Relaxed point defects in MgB9N (R-3m)

Each is one defect in a periodic cell, named by the atoms that it adds and removes. Nearby atoms may have rearranged, and its site needn't be the most stable one. Unless it was free, the lattice is the bulk crystal's, which may come from another functional.

One Mg vacancy (B108Mg11N12, net moment 1 μB), relaxed in r2SCAN:
131
Lattice="-2.7389 -7.9065 6.6625 -10.9556 -6.3252 13.325 -8.2167 -1.5813 -6.6625" pbc="T T T"
B -10.112 -3.659 -2.605
B -5.468 -2.181 -2.605
B -8.216 -5.763 -1.359
B -9.113 -4.223 -1.365
B -7.32 -4.222 -1.365
N -10.955 -6.326 -0.65
N -2.739 -1.58 -0.644
B -10.956 -7.808 -0.319
B -12.241 -5.588 -0.323
B -9.67 -5.586 -0.323
B -6.761 -5.586 -0.325
B -8.216 -3.061 -0.33
B -1.453 -0.839 -0.316
B -8.215 -6.424 0.323
B -9.678 -3.906 0.309
B -6.754 -3.907 0.31
N -5.478 -3.163 0.642
B -12.807 -5.255 1.349
B -9.103 -5.25 1.347
B -7.324 -5.254 1.348
B -11.845 -10.001 1.37
B -10.955 -8.456 1.368
B -8.215 -3.717 1.353
B -12.842 -10.575 2.619
B -10.955 -7.307 2.619
B -11.823 -5.793 2.609
B -10.089 -5.791 2.606
B -6.348 -5.826 2.603
B -4.603 -5.82 2.617
B -2.764 -2.595 2.606
Mg -13.393 -8.073 2.738
Mg -8.552 -8.101 2.725
Mg -5.475 -3.178 2.748
Mg -8.224 -4.812 3.923
Mg -2.682 -4.708 3.91
B -15.55 -6.833 4.038
B -6.365 -6.84 4.035
B -10.953 -5.288 4.048
B -3.638 -2.1 4.044
B -13.705 -10.088 4.057
B -11.808 -6.805 4.059
B -10.1 -6.807 4.058
B -4.612 -6.829 4.055
B -5.485 -5.326 4.057
B -13.691 -8.943 5.298
B -8.221 -8.944 5.3
B -14.576 -7.397 5.304
B -12.794 -7.391 5.298
B -9.117 -7.391 5.301
B -7.336 -7.398 5.306
B -3.626 -7.396 5.307
B -5.486 -4.194 5.315
B -4.602 -2.658 5.308
N -16.433 -9.487 6.014
N -8.218 -4.746 6.022
N -10.956 -9.488 6.178
B -16.437 -10.97 6.34
B -17.718 -8.745 6.344
B -15.15 -8.745 6.341
B -12.236 -8.748 6.333
B -9.675 -8.748 6.335
B -6.761 -8.745 6.344
B -13.695 -6.225 6.338
B -8.215 -6.227 6.346
B -6.936 -4.004 6.35
B -14.981 -11.813 6.976
B -13.7 -9.591 6.972
B -8.212 -9.592 6.975
B -15.148 -7.065 6.986
B -12.238 -7.058 6.974
B -9.673 -7.059 6.977
B -6.762 -7.067 6.989
B -4.193 -7.068 6.978
B -5.479 -4.847 6.991
N -13.695 -11.07 7.3
N -10.955 -6.324 7.308
N -5.478 -6.33 7.313
B -17.321 -13.163 8.019
B -16.431 -11.628 8.012
B -18.279 -8.419 8.031
B -14.576 -8.421 8.01
B -12.804 -8.418 8.016
B -9.107 -8.42 8.018
B -7.336 -8.424 8.011
B -13.69 -6.879 8.01
B -8.222 -6.882 8.015
B -18.304 -13.732 9.264
B -16.406 -10.505 9.271
B -10.956 -10.498 9.276
B -17.283 -8.996 9.281
B -15.538 -9.005 9.269
B -11.83 -8.983 9.275
B -10.082 -8.984 9.276
B -6.372 -9.004 9.268
B -8.215 -5.751 9.271
Mg -13.704 -11.074 9.403
Mg -19.167 -10.726 9.403
Mg -10.943 -6.3 9.412
Mg -16.472 -12.672 10.558
Mg -13.755 -7.878 10.581
Mg -8.157 -7.874 10.578
B -19.168 -13.214 10.701
B -17.275 -9.987 10.72
B -15.534 -10.005 10.71
B -11.828 -9.989 10.718
B -10.086 -9.993 10.718
B -10.955 -8.48 10.715
B -9.082 -5.244 10.718
B -13.688 -12.085 11.977
B -14.571 -10.556 11.976
B -12.8 -10.552 11.982
B -9.112 -10.56 11.977
B -10.955 -7.348 11.969
B -10.069 -5.813 11.968
N -16.433 -12.65 12.669
B -15.15 -11.91 13.001
B -12.236 -11.907 13.012
B -13.691 -9.387 13.01
B -20.458 -14.973 13.637
B -13.695 -12.747 13.646
B -15.148 -10.231 13.644
B -10.955 -8.002 13.642
B -12.235 -10.226 13.657
B -9.674 -10.227 13.654
N -19.172 -14.231 13.969
N -10.955 -9.482 13.981
B -14.584 -11.584 14.678
B -12.809 -11.582 14.683
B -13.698 -10.048 14.679
B -16.436 -13.653 15.928
B -11.825 -12.145 15.935
